Relaxed structures: R-3m Sr2NBr(10-11) on P21/m ZrS3(001)

4 cells of Sr2NBr(10-11) on 6 of ZrS3(001), with [01-1-1] along [010]; the film is strained by +1.8% and −4.7% in the plane and +1.0% along its normal. The learned potential PET-MAD placed the film on the substrate, for up to three pairs of terminations. DFT then relaxed up to 6 Å on each side of the interface, with the rest of the substrate held and the rest of the film rigid, and the same atoms of each slab alone.

The interface (24 Br, 24 N, 108 S, 48 Sr and 36 Zr atoms), relaxed in r2SCAN+rVV10:
240
Lattice="-7.2734 0 0 -3.6367 -15.4286 0 0 0 60.48" pbc="T T F"
S -10.007 -13.45 6.904
S -6.37 -13.45 6.904
S -6.364 -10.371 6.898
S -2.727 -10.371 6.898
S -6.37 -8.307 6.904
S -2.734 -8.307 6.904
S -6.364 -5.229 6.898
S -2.727 -5.229 6.898
S -6.37 -3.164 6.904
S -2.734 -3.164 6.904
S -6.364 -0.086 6.898
S -2.727 -0.086 6.898
Zr -8.184 -14.482 8.473
Zr -4.548 -14.482 8.473
Zr -8.184 -9.339 8.473
Zr -4.548 -9.339 8.473
Zr -8.184 -4.196 8.473
Zr -4.548 -4.196 8.473
S -8.183 -11.91 9.386
S -4.546 -11.91 9.386
S -8.183 -6.767 9.386
S -4.546 -6.767 9.386
S -4.546 -1.624 9.386
S -0.909 -1.624 9.386
S -10.002 -14.487 10.337
S -6.365 -14.487 10.337
S -6.365 -9.344 10.337
S -2.728 -9.344 10.337
S -6.365 -4.201 10.337
S -2.728 -4.201 10.337
Zr -10.001 -11.914 11.249
Zr -6.364 -11.914 11.249
Zr -6.364 -6.771 11.249
Zr -2.728 -6.771 11.249
Zr -6.364 -1.628 11.249
Zr -2.728 -1.628 11.249
S -8.183 -12.955 12.809
S -4.546 -12.955 12.809
S -8.183 -10.891 12.828
S -4.546 -10.891 12.828
S -8.183 -7.812 12.809
S -4.546 -7.812 12.809
S -8.183 -5.748 12.828
S -4.546 -5.748 12.828
S -4.546 -2.669 12.809
S -0.909 -2.669 12.809
S -4.546 -0.605 12.828
S -0.909 -0.605 12.828
S -10.001 -14.343 15.848
S -6.364 -14.343 15.848
S -6.364 -9.2 15.848
S -2.728 -9.2 15.848
S -6.364 -4.057 15.848
S -2.728 -4.057 15.848
S -10.001 -12.28 15.868
S -6.364 -12.28 15.868
S -6.364 -7.137 15.868
S -2.728 -7.137 15.868
S -6.364 -1.994 15.868
S -2.728 -1.994 15.868
Zr -8.183 -13.32 17.428
Zr -4.546 -13.32 17.428
Zr -8.183 -8.178 17.428
Zr -4.546 -8.178 17.428
Zr -4.546 -3.035 17.428
Zr -0.909 -3.035 17.428
S -8.183 -10.748 18.325
S -4.546 -10.748 18.325
S -8.183 -5.605 18.325
S -4.546 -5.605 18.325
S -4.546 -0.462 18.325
S -0.909 -0.462 18.325
S -10.001 -13.321 19.298
S -6.364 -13.321 19.298
S -6.364 -8.178 19.298
S -2.728 -8.178 19.298
S -6.364 -3.035 19.298
S -2.728 -3.035 19.298
Zr -6.364 -10.748 20.195
Zr -2.728 -10.748 20.195
Zr -6.364 -5.605 20.195
Zr -2.728 -5.605 20.195
Zr -6.364 -0.462 20.195
Zr -2.727 -0.462 20.195
S -8.183 -14.868 21.775
S -4.546 -14.868 21.775
S -8.183 -11.789 21.755
S -4.546 -11.789 21.755
S -8.183 -9.726 21.775
S -4.546 -9.726 21.775
S -8.183 -6.646 21.755
S -4.546 -6.646 21.755
S -8.183 -4.583 21.775
S -4.546 -4.583 21.775
S -4.546 -1.503 21.755
S -0.909 -1.503 21.755
S -10.001 -13.177 24.795
S -6.364 -13.177 24.795
S -6.364 -11.114 24.815
S -2.728 -11.114 24.815
S -6.364 -8.034 24.795
S -2.728 -8.034 24.795
S -6.364 -5.971 24.815
S -2.728 -5.971 24.815
S -6.364 -2.892 24.795
S -2.728 -2.892 24.795
S -6.364 -0.828 24.815
S -2.728 -0.828 24.815
Zr -8.183 -12.155 26.374
Zr -4.546 -12.155 26.374
Zr -8.183 -7.012 26.374
Zr -4.546 -7.012 26.374
Zr -4.546 -1.869 26.374
Zr -0.909 -1.869 26.374
S -8.186 -14.73 27.291
S -4.571 -14.72 27.302
S -8.178 -9.58 27.33
S -4.552 -9.573 27.295
S -8.202 -4.446 27.297
S -4.536 -4.445 27.269
S -9.998 -12.155 28.234
S -6.374 -12.159 28.246
S -6.39 -7.018 28.23
S -2.703 -6.998 28.238
S -6.37 -1.86 28.224
S -2.735 -1.862 28.243
Zr -10.007 -14.728 29.143
Zr -6.398 -14.729 29.165
Zr -6.323 -9.554 29.217
Zr -2.77 -9.513 29.198
Zr -6.325 -4.478 29.151
Zr -2.79 -4.473 29.201
S -0.909 -3.35 30.512
S -4.52 -10.763 30.644
S -4.536 -8.073 30.632
S -4.555 -5.888 30.638
S -4.601 -3.213 30.639
S -8.223 -13.673 30.72
S -4.56 -13.626 30.705
S -8.235 -10.622 30.655
S -8.153 -8.559 30.847
S -8.151 -5.401 30.826
S -4.582 -0.4 30.762
S -0.924 -0.35 30.752
Sr -3.665 -12.246 33.331
Sr -5.553 -4.596 33.313
Br -6.596 -11.406 33.392
Sr -6.442 -0.838 33.374
Sr -4.959 -8.753 33.549
Br -1.072 -3.217 33.622
N -9.684 -14.075 34.752
N -3.277 -10.171 34.808
N -4.311 -6.363 34.775
N -5.021 -2.429 34.798
Sr -2.37 -7.898 35.518
Sr -8.64 -11.747 35.59
Sr -3.202 -4.029 35.587
Sr -4.108 -0.17 35.593
Br -6.91 -9.111 36.308
Br -7.839 -5.411 36.397
Br -5.999 -13.08 36.462
Br -1.467 -1.361 36.51
Sr -6.065 -2.763 37.026
Sr -10.575 -14.314 37.056
Sr -4.235 -10.489 37.074
Sr -5.137 -6.598 37.083
N -9.609 -12.005 38.084
N -3.261 -8.163 38.057
N -4.17 -4.299 38.079
N -5.072 -0.443 38.053
Sr -7.78 -13.606 38.957
Sr -8.689 -9.749 38.957
Sr -2.325 -5.891 38.957
Sr -3.234 -2.034 38.957
Br -5.072 -14.859 39.73
Br -5.981 -11.002 39.73
Br -6.89 -7.145 39.73
Br -7.8 -3.288 39.73
Sr -3.266 -12.256 40.494
Sr -4.175 -8.399 40.494
Sr -5.084 -4.542 40.494
Sr -5.994 -0.685 40.494
N -8.688 -13.824 41.423
N -9.598 -9.967 41.423
N -3.233 -6.11 41.423
N -4.142 -2.253 41.423
Sr -6.842 -15.398 42.349
Sr -7.751 -11.54 42.349
Sr -8.661 -7.683 42.349
Sr -2.296 -3.826 42.349
Br -5.044 -12.794 43.121
Br -5.953 -8.937 43.121
Br -6.862 -5.08 43.121
Br -0.498 -1.222 43.121
Sr -9.602 -14.048 43.886
Sr -3.238 -10.191 43.886
Sr -4.147 -6.334 43.886
Sr -5.056 -2.477 43.886
N -8.66 -11.759 44.814
N -2.296 -7.902 44.814
N -3.205 -4.045 44.814
N -4.114 -0.188 44.814
Sr -6.814 -13.332 45.74
Sr -7.723 -9.475 45.74
Sr -1.359 -5.618 45.74
Sr -2.268 -1.761 45.74
Br -4.106 -14.586 46.513
Br -5.015 -10.729 46.513
Br -5.925 -6.872 46.513
Br -6.834 -3.014 46.513
Sr -9.573 -11.983 47.278
Sr -3.209 -8.126 47.278
Sr -4.118 -4.269 47.278
Sr -5.028 -0.412 47.278
N -7.726 -13.573 48.188
N -8.642 -9.719 48.178
N -2.271 -5.859 48.188
N -3.187 -2.005 48.178
Sr -5.829 -15.166 49.087
Sr -6.755 -11.259 49.059
Sr -7.648 -7.452 49.087
Sr -1.3 -3.545 49.059
Br -4.03 -12.572 49.959
Br -4.941 -8.651 50
Br -5.848 -4.858 49.959
Br -6.759 -0.936 50
Sr -8.532 -13.81 50.636
Sr -3.077 -6.096 50.636
Sr -9.537 -9.974 50.79
Sr -4.082 -2.26 50.79
N -7.516 -11.489 51.42
N -2.061 -3.775 51.42
N -6.566 -15.319 51.466
N -8.384 -7.605 51.466
Sr -5.912 -13.033 52.441
Sr -7.73 -5.319 52.441
Sr -6.829 -9.343 52.465
Sr -1.374 -1.628 52.465
Br -4.145 -10.611 53.448
Br -5.963 -2.897 53.448

The strained slab of R-3m Sr2NBr(10-11) alone (24 Br, 24 N and 48 Sr atoms), relaxed in r2SCAN+rVV10:
96
Lattice="-7.2734 0 0 -3.6367 -15.4286 0 0 0 34.56" pbc="T T F"
Br -6.837 -11.095 6.934
Br -1.383 -3.379 6.932
Sr -4.18 -12.376 7.965
Sr -5.082 -8.687 7.99
Sr -6 -4.662 7.965
Sr -6.901 -0.973 7.99
N -9.891 -14.115 8.963
N -3.476 -10.235 9.013
N -4.436 -6.4 8.962
N -5.295 -2.521 9.012
Sr -8.734 -11.754 9.62
Sr -3.279 -4.04 9.617
Sr -2.448 -7.917 9.773
Sr -4.267 -0.202 9.773
Br -6.058 -13.066 10.399
Br -6.969 -9.16 10.436
Br -7.877 -5.352 10.399
Br -1.514 -1.446 10.436
Sr -10.627 -14.275 11.322
Sr -5.172 -6.56 11.322
Sr -4.247 -10.463 11.351
Sr -6.064 -2.75 11.351
N -9.622 -12.005 12.219
N -3.264 -8.148 12.207
N -4.167 -4.291 12.22
N -5.082 -0.433 12.207
Sr -7.782 -13.597 13.12
Sr -8.691 -9.74 13.12
Sr -2.327 -5.883 13.12
Sr -3.236 -2.025 13.12
Br -5.074 -14.85 13.893
Br -5.984 -10.993 13.893
Br -6.893 -7.136 13.893
Br -7.802 -3.279 13.893
Sr -3.268 -12.248 14.658
Sr -4.177 -8.39 14.658
Sr -5.087 -4.533 14.658
Sr -5.996 -0.676 14.658
N -8.691 -13.816 15.586
N -9.6 -9.958 15.586
N -3.236 -6.101 15.586
N -4.145 -2.244 15.586
Sr -6.845 -15.389 16.512
Sr -7.754 -11.532 16.512
Sr -8.663 -7.675 16.512
Sr -2.299 -3.817 16.512
Br -5.046 -12.785 17.284
Br -5.955 -8.928 17.284
Br -6.864 -5.071 17.284
Br -0.5 -1.214 17.284
Sr -9.604 -14.04 18.049
Sr -3.24 -10.182 18.049
Sr -4.149 -6.325 18.049
Sr -5.058 -2.468 18.049
N -8.662 -11.75 18.977
N -2.298 -7.893 18.977
N -3.207 -4.036 18.977
N -4.116 -0.179 18.977
Sr -6.816 -13.324 19.904
Sr -7.725 -9.467 19.904
Sr -1.361 -5.609 19.904
Sr -2.27 -1.752 19.904
Br -4.108 -14.577 20.676
Br -5.018 -10.72 20.676
Br -5.927 -6.863 20.676
Br -6.836 -3.006 20.676
Sr -9.576 -11.974 21.441
Sr -3.212 -8.117 21.441
Sr -4.121 -4.26 21.441
Sr -5.03 -0.403 21.441
N -8.645 -9.71 22.341
N -3.189 -1.996 22.341
N -7.728 -13.565 22.351
N -2.273 -5.85 22.351
Sr -6.758 -11.25 23.222
Sr -1.302 -3.536 23.222
Sr -5.832 -15.158 23.25
Sr -7.65 -7.443 23.25
Br -4.032 -12.563 24.122
Br -5.85 -4.849 24.122
Br -4.943 -8.642 24.163
Br -6.761 -0.927 24.163
Sr -8.534 -13.801 24.799
Sr -3.079 -6.087 24.799
Sr -9.539 -9.966 24.953
Sr -4.084 -2.251 24.953
N -6.568 -15.31 25.629
N -7.519 -11.48 25.583
N -8.387 -7.596 25.629
N -2.063 -3.766 25.583
Sr -5.914 -13.024 26.605
Sr -6.831 -9.334 26.628
Sr -7.732 -5.31 26.605
Sr -1.376 -1.619 26.628
Br -4.147 -10.603 27.611
Br -5.966 -2.888 27.611
